Relaxed surfaces of Fe5Ni3 (P4/mmm)

Miller indices refer to the conventional cell with roughly a = 2.5 Å, c = 14.4 Å. A slab's termination, or an adsorbate's site, needn't be the most stable one. Unless it was free, the lattice is the bulk crystal's, which may come from another functional.

A (118) slab (45 Fe and 27 Ni atoms, net moment 150.4 μB), relaxed in r2SCAN:
72
Lattice="3.5443 0 0 0 20.2687 0 0 0 24.3864" pbc="T T F"
Fe 0 2.589 7.141
Fe 0 5.246 7.222
Fe 0 10.22 7.172
Fe 0 17.886 7.158
Ni 0 0.094 7.257
Ni 0 7.733 7.319
Fe 0 12.854 7.262
Ni 0 15.353 7.27
Fe 1.772 1.291 8.345
Ni 1.772 6.388 8.341
Ni 1.772 14.014 8.347
Ni 1.772 19.02 8.278
Fe 1.772 3.883 8.366
Fe 1.772 8.925 8.397
Fe 1.772 11.495 8.404
Fe 1.772 16.527 8.368
Fe 0 0.037 9.642
Ni 0 5.153 9.624
Ni 0 17.798 9.574
Fe 0 2.655 9.701
Fe 0 7.661 9.698
Fe 0 10.278 9.745
Ni 0 12.778 9.659
Fe 0 15.287 9.673
Fe 1.772 19.074 10.839
Ni 1.772 3.924 10.896
Fe 1.772 6.421 10.891
Ni 1.772 11.556 10.948
Fe 1.772 14.063 10.906
Ni 1.772 16.582 10.876
Fe 1.772 1.423 10.983
Fe 1.772 9.049 11.021
Fe 0 5.203 12.138
Ni 0 15.335 12.146
Fe 0 17.854 12.096
Fe 0 0.191 12.249
Ni 0 2.697 12.193
Ni 0 10.327 12.24
Fe 0 12.831 12.193
Fe 0 7.809 12.29
Fe 1.772 3.971 13.404
Ni 1.772 14.107 13.438
Fe 1.772 16.614 13.365
Ni 1.772 1.471 13.49
Fe 1.772 6.588 13.547
Ni 1.772 9.081 13.511
Fe 1.772 11.6 13.48
Fe 1.772 19.242 13.496
Fe 0 15.385 14.642
Fe 0 2.739 14.685
Fe 0 5.357 14.744
Fe 0 10.376 14.713
Ni 0 12.885 14.728
Fe 0 18.002 14.688
Ni 0 0.241 14.762
Ni 0 7.865 14.812
Fe 1.772 1.512 16.021
Fe 1.772 4.104 16.042
Fe 1.772 9.136 16.019
Ni 1.772 11.649 16.04
Fe 1.772 14.168 15.983
Fe 1.772 16.738 15.989
Ni 1.772 19.275 16.046
Ni 1.772 6.643 16.108
Ni 0 5.3 17.129
Ni 0 10.31 17.117
Fe 0 12.808 17.124
Ni 0 17.93 17.068
Fe 0 0.149 17.164
Fe 0 2.806 17.246
Fe 0 7.777 17.229
Fe 0 15.443 17.214

A (110) slab (30 Fe and 18 Ni atoms, net moment 100.3 μB), relaxed in r2SCAN:
48
Lattice="3.5443 0 0 0 14.4855 0 0 0 23.0007" pbc="T T F"
Fe 1.772 0 6.923
Fe 1.772 3.355 7.046
Fe 1.772 11.13 7.046
Ni 0 1.69 7.142
Ni 1.772 7.243 7.114
Ni 0 12.796 7.142
Fe 0 5.494 7.165
Fe 0 8.991 7.165
Ni 1.772 1.726 8.846
Fe 0 3.532 8.801
Fe 1.772 5.448 8.843
Ni 0 7.243 8.839
Fe 1.772 9.037 8.843
Fe 0 10.954 8.801
Ni 1.772 12.759 8.846
Fe 0 0 8.887
Ni 0 1.795 10.614
Fe 1.772 3.537 10.599
Fe 0 5.471 10.612
Ni 1.772 7.243 10.61
Fe 0 9.014 10.612
Fe 1.772 10.948 10.599
Ni 0 12.69 10.614
Fe 1.772 0 10.657
Fe 0 0 12.344
Ni 1.772 1.795 12.387
Fe 0 3.537 12.402
Fe 1.772 5.471 12.388
Ni 0 7.243 12.391
Fe 1.772 9.014 12.388
Fe 0 10.948 12.402
Ni 1.772 12.69 12.387
Fe 1.772 0 14.113
Ni 0 1.726 14.154
Fe 1.772 3.532 14.2
Fe 0 5.448 14.157
Ni 1.772 7.243 14.161
Fe 0 9.037 14.157
Fe 1.772 10.954 14.2
Ni 0 12.759 14.154
Fe 1.772 5.494 15.836
Fe 1.772 8.991 15.836
Ni 1.772 1.69 15.859
Ni 0 7.243 15.886
Ni 1.772 12.796 15.859
Fe 0 3.355 15.955
Fe 0 11.13 15.955
Fe 0 0 16.078

A (105) slab (30 Fe and 18 Ni atoms, net moment 99.6 μB), relaxed in r2SCAN with the first 18 atoms held:
48
Lattice="2.5062 0 0 0 19.1534 0 0 0 25.306" pbc="T T F"
Fe 1.253 0.044 10.654
Ni 0 2.198 10.861
Fe 1.253 4.352 11.067
Fe 0 6.639 11.388
Ni 1.253 8.794 11.596
Fe 0 10.955 11.808
Ni 1.253 13.116 12.021
Fe 0 15.272 12.229
Fe 1.253 17.558 12.55
Ni 0 0.559 12.756
Fe 1.253 2.713 12.963
Fe 0 4.999 13.284
Ni 1.253 7.154 13.491
Fe 0 9.316 13.704
Ni 1.253 11.477 13.917
Fe 0 13.632 14.124
Fe 1.253 15.919 14.445
Ni 0 18.072 14.652
Ni 0 6.013 7.197
Fe 1.253 8.086 7.328
Fe 0 10.272 7.563
Ni 1.253 12.373 7.884
Fe 0 14.531 7.982
Ni 1.253 16.627 8.32
Fe 0 18.767 8.417
Fe 1.253 1.787 8.769
Ni 0 3.907 8.974
Fe 1.253 6.068 9.188
Fe 0 8.35 9.51
Ni 1.253 10.466 9.649
Fe 0 12.624 9.94
Ni 1.253 14.759 10.08
Fe 0 16.918 10.361
Fe 1.253 1.075 14.859
Fe 0 3.361 15.143
Ni 1.253 5.524 15.444
Fe 0 7.665 15.562
Ni 1.253 9.825 15.885
Fe 0 11.947 15.963
Fe 1.253 14.198 16.398
Ni 0 16.351 16.495
Fe 1.253 18.462 16.746
Fe 0 1.486 17.088
Ni 1.253 3.614 17.183
Fe 0 5.694 17.544
Ni 1.253 7.83 17.612
Fe 0 9.915 17.972
Fe 1.253 12.12 18.03

A (105) slab (30 Fe and 18 Ni atoms, net moment 99.4 μB), relaxed in r2SCAN with the first 18 atoms held:
48
Lattice="2.5062 0 0 0 19.1534 0 0 0 25.3047" pbc="T T F"
Fe 0 3.359 10.653
Ni 1.253 5.515 10.861
Fe 0 7.676 11.073
Ni 1.253 9.837 11.286
Fe 0 11.993 11.494
Fe 1.253 14.279 11.815
Ni 0 16.433 12.021
Fe 1.253 18.587 12.228
Fe 0 1.72 12.549
Ni 1.253 3.875 12.756
Fe 0 6.036 12.969
Ni 1.253 8.198 13.182
Fe 0 10.353 13.389
Fe 1.253 12.639 13.71
Ni 0 14.793 13.917
Fe 1.253 16.947 14.123
Fe 0 0.08 14.444
Ni 1.253 2.235 14.652
Ni 1.253 9.173 7.179
Fe 0 11.286 7.288
Ni 1.253 13.401 7.595
Fe 0 15.555 7.692
Fe 1.253 17.782 8.001
Ni 0 0.748 8.319
Fe 1.253 2.904 8.431
Fe 0 5.086 8.767
Ni 1.253 7.212 8.958
Fe 0 9.388 9.182
Ni 1.253 11.532 9.383
Fe 0 13.68 9.625
Fe 1.253 15.947 9.905
Ni 0 18.07 10.098
Fe 1.253 1.084 10.359
Fe 0 4.402 14.835
Ni 1.253 6.569 15.097
Fe 0 8.719 15.292
Fe 1.253 11.003 15.556
Ni 0 13.17 15.889
Fe 1.253 15.277 15.964
Fe 0 17.525 16.402
Ni 1.253 0.517 16.495
Fe 0 2.617 16.748
Ni 1.253 4.778 16.903
Fe 0 6.886 17.18
Fe 1.253 9.054 17.503
Ni 0 11.157 17.589
Fe 1.253 13.236 17.976
Fe 0 15.444 18.034

A (103) slab (25 Fe and 15 Ni atoms, net moment 82.4 μB), relaxed in r2SCAN with the first 15 atoms held:
40
Lattice="2.5062 0 0 0 16.3205 0 0 0 24.9633" pbc="T T F"
Ni 1.253 13.854 10.63
Fe 0 11.702 10.925
Ni 1.253 9.551 11.22
Fe 0 7.406 11.519
Fe 1.253 5.108 11.738
Ni 0 2.965 12.037
Fe 1.253 0.822 12.337
Fe 0 14.844 12.556
Ni 1.253 12.699 12.854
Fe 0 10.548 13.149
Ni 1.253 8.396 13.445
Fe 0 6.252 13.743
Fe 1.253 3.953 13.962
Ni 0 1.81 14.262
Fe 1.253 15.988 14.561
Fe 0 9.605 7.21
Fe 1.253 7.414 7.315
Ni 0 5.287 7.656
Fe 1.253 3.163 7.876
Fe 0 0.939 8.075
Ni 1.253 15.116 8.452
Fe 0 12.959 8.673
Ni 1.253 10.801 8.954
Fe 0 8.565 9.326
Fe 1.253 6.25 9.541
Ni 0 4.07 9.812
Fe 1.253 1.941 10.125
Fe 0 15.986 10.351
Fe 0 13.715 14.771
Ni 1.253 11.57 15.088
Fe 0 9.387 15.347
Ni 1.253 7.189 15.668
Fe 0 4.994 16.026
Fe 1.253 2.693 16.221
Ni 0 0.528 16.446
Fe 1.253 14.695 16.822
Fe 0 12.474 17.015
Ni 1.253 10.336 17.252
Fe 0 8.187 17.558
Ni 1.253 6.082 17.814

A (001) slab (5 Fe and 3 Ni atoms, net moment 16.3 μB), relaxed in r2SCAN with the first 4 atoms held:
8
Lattice="2.5062 0 0 0 2.5062 0 0 0 26.8615" pbc="T T F"
Fe 0 0 10.773
Ni 1.253 1.253 12.539
Fe 0 0 14.313
Ni 1.253 1.253 16.086
Ni 0 0 7.146
Fe 1.253 1.253 8.83
Fe 0 0 17.862
Fe 1.253 1.253 19.748

A (106) slab (30 Fe and 18 Ni atoms, net moment 99.1 μB), relaxed in r2SCAN with the first 20 atoms held:
48
Lattice="2.5062 0 0 0 20.8793 0 0 0 24.1713" pbc="T T F"
Fe 1.253 4.703 10.146
Ni 1.253 15.136 10.139
Ni 0 6.83 10.547
Fe 0 17.269 10.547
Fe 1.253 8.956 10.948
Ni 1.253 19.402 10.955
Fe 0 0.651 11.358
Fe 0 11.204 11.476
Fe 1.253 2.899 11.885
Ni 1.253 13.331 11.878
Ni 0 5.025 12.286
Fe 0 15.464 12.286
Fe 1.253 7.151 12.687
Ni 1.253 17.597 12.694
Fe 0 19.725 13.097
Fe 0 9.399 13.214
Fe 1.253 1.094 13.624
Ni 1.253 11.527 13.617
Ni 0 3.22 14.025
Fe 0 13.66 14.025
Fe 0 0.274 7.181
Ni 0 10.74 7.221
Fe 1.253 12.802 7.495
Ni 1.253 2.341 7.604
Fe 0 4.45 7.869
Fe 0 14.905 8.019
Fe 1.253 6.568 8.419
Ni 1.253 16.976 8.437
Ni 0 8.65 8.81
Fe 0 19.092 8.761
Ni 1.253 0.308 9.224
Fe 1.253 10.779 9.231
Fe 0 2.459 9.653
Fe 0 13.016 9.754
Fe 1.253 5.322 14.416
Ni 1.253 15.801 14.477
Fe 0 17.919 14.798
Fe 0 7.554 14.943
Ni 1.253 9.669 15.342
Fe 1.253 20.123 15.4
Ni 0 1.354 15.709
Fe 0 11.728 15.745
Ni 1.253 13.84 16.113
Fe 1.253 3.408 16.154
Fe 0 15.898 16.579
Fe 0 5.513 16.683
Fe 1.253 18.051 16.914
Ni 1.253 7.566 16.954

A (101) slab (25 Fe and 15 Ni atoms, net moment 82.7 μB), relaxed in r2SCAN with the first 14 atoms held:
40
Lattice="2.5062 0 0 0 14.7007 0 0 0 26.1851" pbc="T T F"
Fe 1.253 8.234 11.075
Fe 0 2.633 11.378
Ni 1.253 11.885 11.707
Ni 0 6.282 12.009
Ni 1.253 0.68 12.311
Fe 0 9.931 12.64
Fe 1.253 4.33 12.943
Fe 0 13.419 13.244
Fe 1.253 7.807 13.544
Fe 0 2.206 13.847
Ni 1.253 11.458 14.176
Ni 0 5.855 14.478
Ni 1.253 0.252 14.781
Fe 0 9.504 15.11
Ni 0 7.082 7.155
Ni 1.253 1.512 7.441
Fe 0 10.7 7.847
Fe 1.253 5.141 8.026
Fe 0 14.282 8.316
Fe 1.253 8.617 8.578
Fe 0 3.063 8.836
Ni 1.253 12.333 9.185
Ni 0 6.685 9.546
Ni 1.253 1.126 9.836
Fe 0 10.354 10.186
Fe 1.253 4.73 10.482
Fe 0 13.845 10.782
Fe 1.253 3.914 15.425
Fe 0 13.002 15.695
Fe 1.253 7.396 15.996
Fe 0 1.784 16.289
Ni 1.253 11.046 16.643
Ni 0 5.438 17.001
Ni 1.253 14.5 17.289
Fe 0 9.128 17.612
Fe 1.253 3.521 17.88
Fe 0 12.569 18.178
Fe 1.253 7.056 18.346
Fe 0 1.43 18.621
Ni 1.253 10.641 19.046
